Relaxed structures from a DFT study of Cl at the (10-13)[1-210] symmetric tilt grain boundary in hcp Ru

They can include metastable forms and reference structures, such as a clean host or a free molecule. Learned potentials proposed many of the starting structures, and made any amorphous part.

A periodic cell (ClRu132), relaxed in r2SCAN with the first 18 atoms held:
133
Lattice="8.1123 0 0 4.0562 8.2173 0 0 0 26.9493" pbc="T T T"
Ru 2.028 3.546 0
Ru 4.732 3.546 0
Ru 7.436 3.546 0
Ru 4.732 7.315 0
Ru 7.436 7.315 0
Ru 10.14 7.315 0
Ru 2.028 1.068 1.256
Ru 4.732 1.068 1.256
Ru 7.436 1.068 1.256
Ru 3.38 5.482 1.331
Ru 6.084 5.482 1.331
Ru 8.788 5.482 1.331
Ru 3.38 5.482 25.618
Ru 6.084 5.482 25.618
Ru 8.788 5.482 25.618
Ru 2.028 1.068 25.694
Ru 4.732 1.068 25.694
Ru 7.436 1.068 25.694
Ru 3.378 3.078 2.316
Ru 6.082 3.078 2.316
Ru 8.786 3.079 2.314
Ru 4.732 7.536 2.608
Ru 7.436 7.536 2.609
Ru 10.14 7.536 2.609
Ru 4.731 5.097 3.56
Ru 7.436 5.096 3.562
Ru 10.139 5.096 3.562
Ru 2.029 1.341 3.825
Ru 4.732 1.342 3.825
Ru 7.436 1.341 3.825
Ru 6.082 7.101 4.797
Ru 8.787 7.1 4.8
Ru 11.491 7.101 4.797
Ru 3.38 3.333 4.982
Ru 6.084 3.332 4.983
Ru 8.789 3.335 4.98
Ru 0.676 0.891 6.006
Ru 3.379 0.886 6.01
Ru 6.084 0.886 6.009
Ru 4.732 5.324 6.205
Ru 7.436 5.324 6.205
Ru 10.141 5.324 6.205
Ru 2.029 2.885 7.221
Ru 4.732 2.884 7.215
Ru 7.435 2.885 7.22
Ru 6.081 7.32 7.41
Ru 8.789 7.324 7.405
Ru 11.498 7.32 7.41
Ru 3.385 4.877 8.44
Ru 6.078 4.877 8.44
Ru 8.788 4.88 8.43
Ru 0.676 1.11 8.62
Ru 3.378 1.108 8.62
Ru 6.088 1.108 8.62
Ru 4.732 6.876 9.604
Ru 7.424 6.867 9.59
Ru 10.152 6.867 9.59
Ru 2.028 3.121 9.865
Ru 4.733 3.112 9.857
Ru 7.437 3.121 9.865
Ru 2.006 0.71 10.817
Ru 4.733 0.694 10.805
Ru 7.459 0.71 10.817
Ru 8.789 5.096 11.013
Ru 3.404 5.108 11.109
Ru 6.063 5.108 11.109
Ru 3.382 2.689 12.112
Ru 6.082 2.689 12.111
Ru 8.787 2.693 12.11
Ru 7.35 7.182 12.113
Ru 10.227 7.183 12.113
Ru 4.733 7.145 12.188
Ru 2.019 0.864 13.475
Ru 4.733 0.913 13.475
Ru 7.45 0.863 13.475
Ru 7.299 4.537 13.475
Ru 10.275 4.534 13.475
Ru 4.731 4.626 13.473
Cl 8.789 6.153 13.475
Ru 3.382 2.688 14.838
Ru 6.082 2.688 14.839
Ru 8.788 2.693 14.84
Ru 4.731 7.146 14.762
Ru 7.35 7.182 14.836
Ru 10.226 7.182 14.836
Ru 3.405 5.108 15.84
Ru 6.062 5.107 15.84
Ru 8.789 5.096 15.936
Ru 2.006 0.71 16.132
Ru 4.733 0.694 16.145
Ru 7.458 0.71 16.133
Ru 2.027 3.12 17.084
Ru 4.732 3.112 17.092
Ru 7.437 3.121 17.084
Ru 4.732 6.875 17.345
Ru 7.423 6.866 17.359
Ru 10.152 6.866 17.36
Ru 0.676 1.11 18.331
Ru 3.377 1.108 18.329
Ru 6.087 1.107 18.33
Ru 3.385 4.876 18.509
Ru 6.077 4.875 18.509
Ru 8.788 4.879 18.52
Ru 6.08 7.321 19.539
Ru 8.789 7.325 19.544
Ru 11.498 7.321 19.538
Ru 2.029 2.884 19.729
Ru 4.732 2.883 19.735
Ru 7.435 2.885 19.729
Ru 4.732 5.324 20.745
Ru 7.436 5.324 20.745
Ru 10.14 5.324 20.745
Ru 0.675 0.89 20.945
Ru 3.378 0.884 20.941
Ru 6.084 0.885 20.942
Ru 3.38 3.333 21.967
Ru 6.085 3.333 21.966
Ru 8.789 3.336 21.969
Ru 6.083 7.1 22.152
Ru 8.788 7.1 22.15
Ru 11.492 7.1 22.153
Ru 2.029 1.342 23.125
Ru 4.732 1.343 23.125
Ru 7.436 1.342 23.125
Ru 4.732 5.097 23.389
Ru 7.436 5.096 23.387
Ru 10.139 5.096 23.387
Ru 4.732 7.535 24.342
Ru 7.436 7.536 24.341
Ru 10.14 7.536 24.341
Ru 3.379 3.078 24.634
Ru 6.082 3.079 24.634
Ru 8.786 3.079 24.635

A slab (ClRu132), relaxed in r2SCAN with the first 18 atoms held:
133
Lattice="8.1123 0 0 4.0562 8.2173 0 0 0 38.53" pbc="T T F"
Ru 3.381 5.483 18.54
Ru 6.085 5.483 18.54
Ru 8.789 5.483 18.54
Ru 2.029 1.065 18.611
Ru 4.733 1.065 18.611
Ru 7.437 1.065 18.611
Ru 2.029 3.547 19.868
Ru 4.733 3.547 19.868
Ru 7.437 3.547 19.868
Ru 4.733 7.319 19.875
Ru 7.437 7.319 19.875
Ru 10.141 7.319 19.875
Ru 2.029 1.07 21.126
Ru 4.733 1.07 21.126
Ru 7.437 1.07 21.126
Ru 3.381 5.483 21.204
Ru 6.085 5.483 21.204
Ru 8.789 5.483 21.204
Ru 2.034 0.894 6.493
Ru 4.738 0.894 6.493
Ru 7.442 0.894 6.493
Ru 4.736 4.677 6.702
Ru 7.44 4.677 6.702
Ru 10.144 4.677 6.702
Ru 4.736 7.17 7.527
Ru 7.44 7.17 7.527
Ru 10.144 7.17 7.527
Ru 3.385 2.72 7.715
Ru 6.089 2.72 7.715
Ru 8.793 2.72 7.715
Ru 3.384 5.122 8.794
Ru 6.088 5.122 8.794
Ru 8.792 5.122 8.794
Ru 2.032 0.651 8.985
Ru 4.736 0.651 8.985
Ru 7.44 0.651 8.985
Ru 2.031 3.118 9.994
Ru 4.735 3.118 9.994
Ru 7.439 3.118 9.994
Ru 4.736 6.897 10.19
Ru 7.44 6.897 10.19
Ru 10.144 6.897 10.19
Ru 0.679 1.117 11.206
Ru 3.384 1.117 11.206
Ru 6.088 1.117 11.206
Ru 3.383 4.874 11.406
Ru 6.087 4.874 11.406
Ru 8.791 4.874 11.406
Ru 6.087 7.313 12.406
Ru 8.791 7.313 12.406
Ru 11.495 7.313 12.406
Ru 2.03 2.889 12.632
Ru 4.734 2.889 12.631
Ru 7.438 2.889 12.631
Ru 4.735 5.336 13.649
Ru 7.439 5.336 13.649
Ru 10.143 5.336 13.649
Ru 0.678 0.889 13.834
Ru 3.382 0.889 13.834
Ru 6.087 0.889 13.834
Ru 3.382 3.334 14.868
Ru 6.087 3.334 14.868
Ru 8.791 3.334 14.868
Ru 6.085 7.102 15.046
Ru 8.789 7.102 15.046
Ru 11.493 7.103 15.046
Ru 2.03 1.336 16.024
Ru 4.734 1.336 16.024
Ru 7.438 1.336 16.025
Ru 4.733 5.094 16.297
Ru 7.437 5.094 16.297
Ru 10.141 5.094 16.297
Ru 4.734 7.535 17.25
Ru 7.438 7.535 17.25
Ru 10.142 7.535 17.25
Ru 3.38 3.081 17.549
Ru 6.084 3.081 17.549
Ru 8.788 3.081 17.549
Ru 3.379 3.078 22.2
Ru 6.083 3.078 22.2
Ru 8.788 3.078 22.2
Ru 4.733 7.537 22.492
Ru 7.437 7.538 22.492
Ru 10.141 7.537 22.492
Ru 4.733 5.102 23.446
Ru 7.437 5.102 23.446
Ru 10.141 5.102 23.446
Ru 2.029 1.346 23.711
Ru 4.733 1.346 23.711
Ru 7.438 1.347 23.71
Ru 6.086 7.109 24.686
Ru 8.789 7.109 24.686
Ru 11.493 7.11 24.685
Ru 3.382 3.344 24.871
Ru 6.085 3.343 24.872
Ru 8.791 3.343 24.872
Ru 0.677 0.889 25.908
Ru 3.381 0.888 25.911
Ru 6.084 0.888 25.908
Ru 4.734 5.324 26.105
Ru 7.438 5.324 26.108
Ru 10.141 5.324 26.105
Ru 2.029 2.884 27.12
Ru 4.734 2.884 27.12
Ru 7.438 2.88 27.125
Ru 6.087 7.332 27.321
Ru 8.789 7.331 27.321
Ru 11.494 7.335 27.32
Ru 3.382 4.907 28.326
Ru 6.086 4.888 28.336
Ru 8.791 4.888 28.336
Ru 0.682 1.121 28.538
Ru 3.381 1.119 28.55
Ru 6.081 1.121 28.537
Ru 4.736 6.872 29.54
Ru 7.438 6.866 29.543
Ru 10.14 6.873 29.54
Ru 2.032 3.124 29.74
Ru 4.733 3.124 29.74
Ru 7.438 3.105 29.748
Ru 2.024 0.735 30.816
Ru 4.743 0.735 30.813
Ru 7.439 0.69 30.777
Ru 3.382 5.172 30.98
Ru 6.081 5.177 30.968
Ru 8.795 5.176 30.968
Ru 3.383 2.686 31.841
Ru 6.099 2.648 31.874
Ru 8.776 2.65 31.875
Ru 4.738 7.106 32.032
Ru 7.44 7.114 32.034
Ru 10.141 7.105 32.032
Cl 7.439 2.893 33.855

A slab (ClRu132), relaxed in r2SCAN with the first 18 atoms held:
133
Lattice="8.1123 0 0 4.0562 8.2173 0 0 0 38.53" pbc="T T F"
Ru 3.381 5.483 18.54
Ru 6.085 5.483 18.54
Ru 8.789 5.483 18.54
Ru 2.029 1.065 18.611
Ru 4.733 1.065 18.611
Ru 7.437 1.065 18.611
Ru 2.029 3.547 19.868
Ru 4.733 3.547 19.868
Ru 7.437 3.547 19.868
Ru 4.733 7.319 19.875
Ru 7.437 7.319 19.875
Ru 10.141 7.319 19.875
Ru 2.029 1.07 21.126
Ru 4.733 1.07 21.126
Ru 7.437 1.07 21.126
Ru 3.381 5.483 21.204
Ru 6.085 5.483 21.204
Ru 8.789 5.483 21.204
Ru 2.032 0.895 6.493
Ru 4.736 0.895 6.493
Ru 7.441 0.895 6.493
Ru 4.734 4.677 6.703
Ru 7.438 4.677 6.703
Ru 10.142 4.677 6.703
Ru 4.735 7.171 7.528
Ru 7.439 7.171 7.528
Ru 10.143 7.171 7.528
Ru 3.384 2.72 7.716
Ru 6.088 2.72 7.716
Ru 8.792 2.72 7.716
Ru 3.383 5.123 8.794
Ru 6.087 5.123 8.794
Ru 8.791 5.122 8.794
Ru 2.03 0.651 8.986
Ru 4.735 0.651 8.986
Ru 7.439 0.651 8.986
Ru 2.03 3.119 9.994
Ru 4.734 3.118 9.994
Ru 7.438 3.119 9.994
Ru 4.734 6.897 10.19
Ru 7.439 6.897 10.19
Ru 10.143 6.897 10.19
Ru 0.679 1.117 11.207
Ru 3.383 1.117 11.207
Ru 6.087 1.117 11.207
Ru 3.382 4.874 11.407
Ru 6.086 4.874 11.407
Ru 8.79 4.874 11.407
Ru 6.086 7.313 12.406
Ru 8.79 7.313 12.406
Ru 11.494 7.313 12.406
Ru 2.029 2.89 12.632
Ru 4.733 2.89 12.632
Ru 7.437 2.89 12.632
Ru 4.734 5.336 13.649
Ru 7.438 5.336 13.649
Ru 10.142 5.336 13.649
Ru 0.678 0.889 13.834
Ru 3.382 0.889 13.834
Ru 6.086 0.889 13.834
Ru 3.382 3.334 14.869
Ru 6.086 3.334 14.869
Ru 8.79 3.334 14.869
Ru 6.085 7.103 15.046
Ru 8.789 7.102 15.046
Ru 11.493 7.103 15.046
Ru 2.03 1.336 16.025
Ru 4.734 1.336 16.025
Ru 7.438 1.336 16.025
Ru 4.733 5.094 16.296
Ru 7.437 5.094 16.297
Ru 10.141 5.094 16.297
Ru 4.733 7.535 17.25
Ru 7.437 7.535 17.25
Ru 10.141 7.535 17.25
Ru 3.38 3.081 17.55
Ru 6.084 3.081 17.55
Ru 8.788 3.081 17.549
Ru 3.379 3.078 22.199
Ru 6.084 3.078 22.199
Ru 8.788 3.078 22.2
Ru 4.733 7.539 22.492
Ru 7.437 7.538 22.492
Ru 10.142 7.538 22.492
Ru 4.733 5.104 23.444
Ru 7.437 5.103 23.446
Ru 10.141 5.103 23.446
Ru 2.029 1.344 23.712
Ru 4.733 1.348 23.707
Ru 7.438 1.344 23.712
Ru 6.085 7.108 24.685
Ru 8.789 7.108 24.685
Ru 11.494 7.108 24.685
Ru 3.381 3.345 24.87
Ru 6.087 3.345 24.87
Ru 8.79 3.344 24.869
Ru 0.676 0.885 25.911
Ru 3.379 0.888 25.907
Ru 6.086 0.888 25.907
Ru 4.733 5.323 26.105
Ru 7.439 5.324 26.105
Ru 10.14 5.324 26.105
Ru 2.029 2.88 27.117
Ru 4.733 2.884 27.114
Ru 7.438 2.88 27.117
Ru 6.089 7.327 27.33
Ru 8.79 7.34 27.312
Ru 11.491 7.328 27.33
Ru 3.383 4.894 28.337
Ru 6.084 4.894 28.337
Ru 8.789 4.899 28.347
Ru 0.677 1.12 28.544
Ru 3.379 1.113 28.538
Ru 6.087 1.113 28.538
Ru 4.734 6.871 29.534
Ru 7.435 6.877 29.54
Ru 10.144 6.877 29.541
Ru 2.027 3.125 29.733
Ru 4.734 3.129 29.731
Ru 7.44 3.125 29.733
Ru 2.039 0.713 30.81
Ru 4.735 0.725 30.772
Ru 7.431 0.714 30.81
Ru 8.789 5.148 30.955
Ru 3.375 5.184 31
Ru 6.092 5.183 31
Ru 3.385 2.685 31.823
Ru 6.082 2.685 31.823
Ru 8.79 2.671 31.827
Ru 4.735 7.112 32.024
Ru 7.379 7.114 32.097
Ru 10.203 7.115 32.098
Cl 8.792 6.918 34.008

A slab (ClRu132), relaxed in r2SCAN with the first 18 atoms held:
133
Lattice="8.1123 0 0 4.0562 8.2173 0 0 0 38.53" pbc="T T F"
Ru 3.381 5.483 18.54
Ru 6.085 5.483 18.54
Ru 8.789 5.483 18.54
Ru 2.029 1.065 18.611
Ru 4.733 1.065 18.611
Ru 7.437 1.065 18.611
Ru 2.029 3.547 19.868
Ru 4.733 3.547 19.868
Ru 7.437 3.547 19.868
Ru 4.733 7.319 19.875
Ru 7.437 7.319 19.875
Ru 10.141 7.319 19.875
Ru 2.029 1.07 21.126
Ru 4.733 1.07 21.126
Ru 7.437 1.07 21.126
Ru 3.381 5.483 21.204
Ru 6.085 5.483 21.204
Ru 8.789 5.483 21.204
Ru 2.031 0.895 6.493
Ru 4.735 0.895 6.493
Ru 7.439 0.895 6.493
Ru 4.733 4.678 6.702
Ru 7.437 4.678 6.702
Ru 10.141 4.678 6.702
Ru 4.734 7.171 7.527
Ru 7.438 7.171 7.528
Ru 10.142 7.171 7.528
Ru 3.383 2.721 7.715
Ru 6.087 2.721 7.715
Ru 8.791 2.721 7.715
Ru 3.382 5.123 8.794
Ru 6.086 5.123 8.794
Ru 8.79 5.123 8.794
Ru 2.03 0.651 8.986
Ru 4.734 0.651 8.986
Ru 7.438 0.651 8.985
Ru 2.029 3.119 9.994
Ru 4.733 3.119 9.994
Ru 7.437 3.119 9.994
Ru 4.734 6.897 10.19
Ru 7.438 6.897 10.19
Ru 10.142 6.897 10.19
Ru 0.678 1.118 11.206
Ru 3.382 1.118 11.206
Ru 6.086 1.118 11.206
Ru 3.381 4.874 11.406
Ru 6.085 4.874 11.406
Ru 8.789 4.874 11.406
Ru 6.085 7.314 12.406
Ru 8.79 7.314 12.406
Ru 11.494 7.314 12.406
Ru 2.028 2.89 12.632
Ru 4.732 2.89 12.632
Ru 7.437 2.89 12.632
Ru 4.733 5.337 13.649
Ru 7.438 5.337 13.649
Ru 10.142 5.337 13.649
Ru 0.677 0.89 13.834
Ru 3.381 0.89 13.834
Ru 6.085 0.89 13.834
Ru 3.381 3.334 14.868
Ru 6.085 3.334 14.868
Ru 8.79 3.334 14.868
Ru 6.084 7.103 15.046
Ru 8.788 7.103 15.046
Ru 11.492 7.103 15.046
Ru 2.029 1.336 16.024
Ru 4.733 1.337 16.025
Ru 7.437 1.336 16.024
Ru 4.732 5.095 16.297
Ru 7.437 5.095 16.297
Ru 10.141 5.095 16.297
Ru 4.733 7.535 17.25
Ru 7.437 7.535 17.25
Ru 10.141 7.535 17.25
Ru 3.379 3.081 17.549
Ru 6.084 3.081 17.549
Ru 8.788 3.081 17.549
Ru 3.38 3.08 22.199
Ru 6.083 3.08 22.199
Ru 8.787 3.078 22.201
Ru 4.733 7.537 22.493
Ru 7.437 7.538 22.493
Ru 10.141 7.538 22.493
Ru 4.732 5.103 23.447
Ru 7.436 5.103 23.445
Ru 10.141 5.103 23.445
Ru 2.029 1.346 23.708
Ru 4.732 1.346 23.711
Ru 7.436 1.346 23.708
Ru 6.083 7.109 24.688
Ru 8.789 7.109 24.69
Ru 11.495 7.109 24.688
Ru 3.381 3.344 24.871
Ru 6.084 3.343 24.871
Ru 8.789 3.346 24.869
Ru 0.676 0.892 25.903
Ru 3.381 0.888 25.905
Ru 6.083 0.887 25.905
Ru 4.733 5.323 26.108
Ru 7.436 5.327 26.106
Ru 10.143 5.327 26.106
Ru 2.029 2.888 27.117
Ru 4.732 2.881 27.116
Ru 7.436 2.888 27.117
Ru 6.084 7.333 27.325
Ru 8.789 7.329 27.324
Ru 11.495 7.332 27.325
Ru 3.379 4.898 28.345
Ru 6.087 4.898 28.346
Ru 8.789 4.885 28.34
Ru 0.677 1.124 28.528
Ru 3.379 1.114 28.538
Ru 6.086 1.115 28.537
Ru 7.435 6.862 29.544
Ru 10.142 6.863 29.544
Ru 4.732 6.881 29.555
Ru 2.028 3.127 29.74
Ru 4.733 3.13 29.735
Ru 7.437 3.127 29.74
Ru 7.41 0.72 30.749
Ru 2.059 0.721 30.75
Ru 4.734 0.724 30.793
Ru 3.389 5.188 31.013
Ru 6.076 5.188 31.013
Ru 8.789 5.167 30.999
Ru 3.399 2.677 31.828
Ru 6.065 2.675 31.828
Ru 8.788 2.643 31.868
Ru 7.454 7.108 32.035
Ru 10.126 7.107 32.035
Ru 4.733 7.167 32.088
Cl 0.672 0.972 33.658

A slab (ClRu131), relaxed in r2SCAN with the first 18 atoms held:
132
Lattice="8.1123 0 0 4.0562 8.2173 0 0 0 38.53" pbc="T T F"
Ru 3.381 5.483 18.54
Ru 6.085 5.483 18.54
Ru 8.789 5.483 18.54
Ru 2.029 1.065 18.611
Ru 4.733 1.065 18.611
Ru 7.437 1.065 18.611
Ru 2.029 3.547 19.868
Ru 4.733 3.547 19.868
Ru 7.437 3.547 19.868
Ru 4.733 7.319 19.875
Ru 7.437 7.319 19.875
Ru 10.141 7.319 19.875
Ru 2.029 1.07 21.126
Ru 4.733 1.07 21.126
Ru 7.437 1.07 21.126
Ru 3.381 5.483 21.204
Ru 6.085 5.483 21.204
Ru 8.789 5.483 21.204
Ru 2.028 0.894 6.494
Ru 4.732 0.894 6.494
Ru 7.436 0.894 6.494
Ru 4.73 4.676 6.703
Ru 7.434 4.676 6.703
Ru 10.138 4.676 6.703
Ru 4.731 7.17 7.528
Ru 7.435 7.17 7.528
Ru 10.139 7.17 7.528
Ru 3.38 2.719 7.716
Ru 6.084 2.719 7.716
Ru 8.788 2.719 7.716
Ru 3.379 5.122 8.795
Ru 6.083 5.122 8.795
Ru 8.787 5.122 8.795
Ru 2.027 0.65 8.986
Ru 4.731 0.65 8.986
Ru 7.435 0.65 8.986
Ru 2.026 3.118 9.994
Ru 4.73 3.118 9.994
Ru 7.434 3.118 9.994
Ru 4.731 6.896 10.191
Ru 7.435 6.896 10.191
Ru 10.139 6.896 10.191
Ru 0.675 1.117 11.207
Ru 3.379 1.117 11.207
Ru 6.083 1.117 11.207
Ru 3.378 4.873 11.407
Ru 6.082 4.873 11.407
Ru 8.787 4.873 11.407
Ru 6.083 7.313 12.406
Ru 8.787 7.313 12.406
Ru 11.492 7.313 12.406
Ru 2.026 2.889 12.632
Ru 4.73 2.889 12.632
Ru 7.434 2.889 12.632
Ru 4.732 5.336 13.649
Ru 7.436 5.336 13.649
Ru 10.14 5.336 13.649
Ru 0.675 0.889 13.834
Ru 3.379 0.889 13.835
Ru 6.084 0.889 13.834
Ru 3.38 3.333 14.869
Ru 6.084 3.334 14.869
Ru 8.788 3.334 14.869
Ru 6.083 7.102 15.047
Ru 8.787 7.102 15.047
Ru 11.491 7.102 15.046
Ru 2.028 1.336 16.025
Ru 4.732 1.336 16.025
Ru 7.436 1.336 16.025
Ru 4.732 5.094 16.297
Ru 7.436 5.094 16.297
Ru 10.14 5.094 16.297
Ru 4.732 7.535 17.25
Ru 7.437 7.535 17.251
Ru 10.141 7.535 17.25
Ru 3.379 3.081 17.549
Ru 6.083 3.081 17.549
Ru 8.787 3.081 17.549
Ru 3.379 3.082 22.193
Ru 6.084 3.078 22.201
Ru 8.788 3.078 22.2
Ru 4.733 7.539 22.492
Ru 7.437 7.537 22.493
Ru 10.141 7.539 22.492
Ru 4.732 5.102 23.442
Ru 7.437 5.101 23.445
Ru 10.141 5.102 23.442
Ru 2.03 1.349 23.708
Ru 4.732 1.349 23.708
Ru 7.437 1.345 23.713
Ru 6.087 7.11 24.686
Ru 8.787 7.109 24.685
Ru 11.493 7.11 24.685
Ru 3.381 3.339 24.878
Ru 6.086 3.343 24.867
Ru 8.789 3.342 24.867
Ru 0.678 0.875 25.915
Ru 3.381 0.893 25.905
Ru 6.082 0.875 25.915
Ru 4.737 5.327 26.097
Ru 7.437 5.321 26.108
Ru 10.137 5.327 26.097
Ru 2.028 2.889 27.119
Ru 4.734 2.889 27.119
Ru 7.438 2.876 27.118
Ru 6.098 7.33 27.328
Ru 8.776 7.33 27.328
Ru 11.493 7.323 27.322
Ru 3.381 4.903 28.315
Ru 6.089 4.885 28.335
Ru 8.786 4.885 28.336
Ru 0.685 1.119 28.528
Ru 6.077 1.119 28.527
Ru 3.381 1.104 28.553
Ru 4.748 6.873 29.52
Ru 10.125 6.874 29.521
Ru 7.436 6.904 29.624
Ru 2.016 3.132 29.737
Ru 4.746 3.132 29.738
Ru 7.436 3.097 29.759
Ru 2.048 0.74 30.765
Ru 4.718 0.739 30.764
Ru 7.439 0.703 30.761
Ru 6.065 5.126 30.909
Ru 8.809 5.125 30.907
Ru 3.379 5.163 30.951
Ru 3.381 2.672 31.821
Ru 6.092 2.635 31.89
Ru 8.78 2.636 31.889
Ru 4.666 7.105 31.998
Ru 10.213 7.107 32
Cl 7.438 2.864 33.86
